Relaxed structures: P3112 V6C5(0001) on I4/mmm WSi2(110)

3 cells of V6C5(0001) on 4 of WSi2(110), with [01-10] along [1-11]; the film is strained by +3.1% and +2.4% in the plane and −1.4% along its normal. The learned potential PET-MAD placed the film on the substrate, for up to three pairs of terminations. DFT then relaxed up to 6 Å on each side of the interface, with the rest of the substrate held and the rest of the film rigid, and the same atoms of each slab alone.

The interface (45 C, 48 Si, 54 V and 24 W atoms), relaxed in r2SCAN+rVV10:
171
Lattice="9.0159 0 0 -4.4626 7.834 0 0 0 40.32" pbc="T T F"
Si 3.411 0.643 6.964
Si 7.919 0.643 6.964
Si -1.134 3.282 6.964
Si 3.374 3.282 6.964
Si 1.18 4.56 6.964
Si 5.688 4.56 6.964
Si -3.365 7.199 6.964
Si 1.143 7.199 6.964
W 1.141 1.959 7.123
W 5.649 1.959 7.123
W -1.09 5.876 7.123
W 3.418 5.876 7.123
Si 2.262 1.307 9.248
Si 6.77 1.307 9.248
Si 0.017 2.612 9.246
Si 4.525 2.612 9.246
Si 0.03 5.224 9.248
Si 4.538 5.224 9.248
Si -2.215 6.529 9.246
Si 2.293 6.529 9.246
W 0.001 0.002 9.321
W 4.509 0.002 9.321
W -2.23 3.919 9.321
W 2.278 3.919 9.321
Si 3.393 0.648 11.525
Si 7.901 0.648 11.525
W 1.138 1.959 11.525
W 5.646 1.959 11.525
Si -1.117 3.269 11.525
Si 3.392 3.269 11.525
Si 1.162 4.565 11.525
Si 5.67 4.565 11.525
W -1.093 5.875 11.525
W 3.415 5.875 11.525
Si -3.348 7.186 11.525
Si 1.16 7.186 11.525
W -0.001 0.005 13.791
W 4.506 0.001 13.791
Si 2.25 1.312 13.772
Si 6.758 1.311 13.783
Si 0.023 2.606 13.777
Si 4.539 2.607 13.796
W -2.228 3.922 13.789
W 2.272 3.914 13.779
Si 0.019 5.235 13.788
Si 4.53 5.229 13.783
Si -2.208 6.522 13.781
Si 2.298 6.529 13.78
Si 3.374 0.651 16.024
W 1.127 1.948 16.045
W 5.643 1.966 16.043
Si -1.125 3.259 16.027
Si 3.392 3.276 16.039
Si 1.167 4.565 16.027
W 3.406 5.875 16.009
Si 7.883 0.652 16.08
Si 5.672 4.569 16.08
W -1.087 5.884 16.064
Si -3.341 7.175 16.052
Si 1.163 7.204 16.076
W 2.295 3.922 18.24
W 4.469 0.06 18.267
Si 2.279 1.394 18.329
Si 0.005 2.639 18.295
Si 4.462 2.573 18.264
W -2.172 3.963 18.279
Si 0.06 5.161 18.28
Si 4.463 5.176 18.302
Si 2.35 6.533 18.341
W 4.533 7.75 18.266
Si -2.199 6.518 18.475
Si 6.777 1.284 18.665
C 0.694 1.329 19.607
C 5.301 3.679 19.608
C 0.852 6.459 19.576
V 5.406 5.5 20.627
V 0.854 2.909 20.72
V 3.813 3.084 20.719
V -0.679 5.734 20.673
V 5.318 0.306 20.799
V 2.136 0.361 20.793
V 8.312 0.448 20.819
V 2.213 5.58 20.817
V 6.716 2.979 20.925
C 2.259 2.092 21.845
C 3.794 4.743 21.806
C 0.785 4.755 21.826
C -3.702 7.325 21.835
C -0.733 7.374 21.83
C -0.735 2.138 21.882
C 5.285 2.108 21.876
C -2.205 4.706 21.853
C 2.311 7.306 21.878
V 3.882 1.326 22.925
V -0.594 3.941 22.929
V 3.92 6.538 22.918
V 6.768 1.074 23.036
V 0.643 1.329 23.028
V 2.273 3.699 23.006
V 5.134 3.95 23.002
V -2.231 6.302 22.974
V 0.649 6.538 23.009
C 5.247 0.366 24.204
C 8.265 0.363 24.206
C 0.769 2.983 24.201
C 3.762 2.989 24.198
C -0.735 5.603 24.2
C 5.289 5.588 24.194
V -0.586 2.043 25.398
V 5.115 2.022 25.382
V 0.622 4.634 25.382
V 3.937 4.655 25.398
V -3.87 7.245 25.382
V -0.555 7.266 25.398
V 2.271 2.279 25.498
V -2.222 4.89 25.498
V 2.301 7.501 25.498
C 0.788 1.263 26.549
C 5.311 3.874 26.549
C 0.818 6.485 26.549
C 3.729 1.27 26.555
C 6.764 1.264 26.553
C -0.764 3.881 26.555
C 2.271 3.875 26.553
C -2.222 6.487 26.553
C 3.759 6.492 26.555
V 2.256 0.252 27.605
V 6.779 2.863 27.605
V 2.286 5.474 27.605
V 5.093 0.498 27.726
V 8.418 0.496 27.701
V 0.6 3.109 27.726
V 3.926 3.107 27.701
V -0.567 5.719 27.701
V 5.123 5.721 27.726
C -0.744 2.155 28.902
C 5.265 2.155 28.9
C 0.772 4.767 28.9
C 3.78 4.766 28.902
C -3.721 7.378 28.9
C -0.713 7.378 28.902
V 6.768 1.427 30.037
V 2.275 4.039 30.037
V -2.218 6.65 30.037
V 0.643 1.192 30.132
V 3.868 1.196 30.139
V -0.625 3.807 30.139
V 5.166 3.804 30.132
V 0.673 6.415 30.132
V 3.898 6.418 30.139
C 2.252 0.42 31.277
C 5.247 0.374 31.26
C 8.271 0.374 31.255
C 0.755 2.986 31.26
C 3.778 2.986 31.255
C 6.776 3.031 31.277
C -0.715 5.597 31.255
C 2.283 5.643 31.277
C 5.277 5.597 31.26
V 2.264 2.276 32.219
V -2.229 4.888 32.219
V 2.294 7.499 32.219
V -0.899 2.022 32.334
V 5.417 2.032 32.329
V 0.925 4.644 32.329
V 3.624 4.634 32.334
V -0.869 7.245 32.334
V -3.568 7.255 32.329
C 6.77 1.22 33.424
C 2.277 3.831 33.424
C -2.216 6.443 33.424

The strained slab of P3112 V6C5(0001) alone (45 C and 54 V atoms), relaxed in r2SCAN+rVV10:
99
Lattice="9.0159 0 0 -4.4626 7.834 0 0 0 26.88" pbc="T T F"
C 0.767 1.26 6.567
C 5.29 3.871 6.567
C 0.798 6.482 6.567
V 5.281 0.224 7.617
V 8.415 0.463 7.61
V 0.788 2.836 7.617
V 3.922 3.075 7.61
V 5.31 5.447 7.617
V -0.57 5.686 7.61
V 2.141 0.447 7.736
V 6.665 3.058 7.736
V 2.172 5.669 7.737
C -0.744 2.132 8.706
C 2.267 2.112 8.72
C 5.277 2.13 8.711
C -2.226 4.724 8.72
C 0.784 4.741 8.711
C 3.779 4.743 8.706
C 2.297 7.335 8.72
C -3.709 7.353 8.711
C -0.714 7.355 8.705
V 3.88 1.336 9.847
V -0.613 3.948 9.848
V 3.91 6.559 9.848
V 6.759 1.11 9.871
V 0.617 1.338 9.931
V 2.266 3.721 9.871
V 5.141 3.949 9.931
V -2.227 6.332 9.87
V 0.648 6.56 9.931
C 5.248 0.382 11.088
C 8.249 0.389 11.089
C 0.755 2.993 11.088
C 3.756 3 11.089
C -0.737 5.611 11.089
C 5.278 5.604 11.088
V 5.106 2.031 12.27
V -0.595 2.052 12.286
V 0.613 4.642 12.27
V 3.928 4.664 12.286
V -3.88 7.254 12.27
V -0.565 7.275 12.286
V 2.262 2.288 12.386
V -2.231 4.899 12.386
V 2.292 7.51 12.386
C 0.779 1.272 13.436
C 3.72 1.278 13.442
C 6.754 1.273 13.441
C -0.773 3.89 13.442
C 2.262 3.884 13.441
C 5.302 3.883 13.436
C -2.231 6.496 13.441
C 0.809 6.494 13.436
C 3.75 6.501 13.442
V 2.247 0.261 14.493
V 6.77 2.872 14.493
V 2.277 5.483 14.493
V 5.084 0.507 14.613
V 8.409 0.505 14.589
V 0.591 3.118 14.613
V 3.916 3.116 14.589
V -0.576 5.727 14.589
V 5.114 5.729 14.613
C -0.753 2.164 15.79
C 5.255 2.164 15.788
C 0.763 4.776 15.788
C 3.77 4.775 15.79
C -3.73 7.387 15.788
C -0.722 7.387 15.79
V 6.759 1.436 16.925
V 2.266 4.048 16.925
V -2.227 6.659 16.925
V 0.634 1.201 17.02
V 3.859 1.204 17.026
V -0.634 3.816 17.026
V 5.157 3.813 17.02
V 0.664 6.424 17.02
V 3.889 6.427 17.026
C 5.238 0.383 18.148
C 8.262 0.383 18.143
C 0.745 2.994 18.148
C 3.769 2.994 18.143
C -0.724 5.606 18.143
C 5.268 5.606 18.148
C 2.243 0.429 18.165
C 6.766 3.04 18.165
C 2.274 5.652 18.165
V 2.255 2.285 19.107
V -2.238 4.896 19.107
V 2.285 7.508 19.107
V -0.909 2.031 19.222
V 5.408 2.041 19.217
V 3.614 4.642 19.222
V 0.915 4.652 19.217
V -3.577 7.264 19.217
V -0.878 7.254 19.222
C 6.761 1.229 20.312
C 2.268 3.84 20.312
C -2.225 6.451 20.312
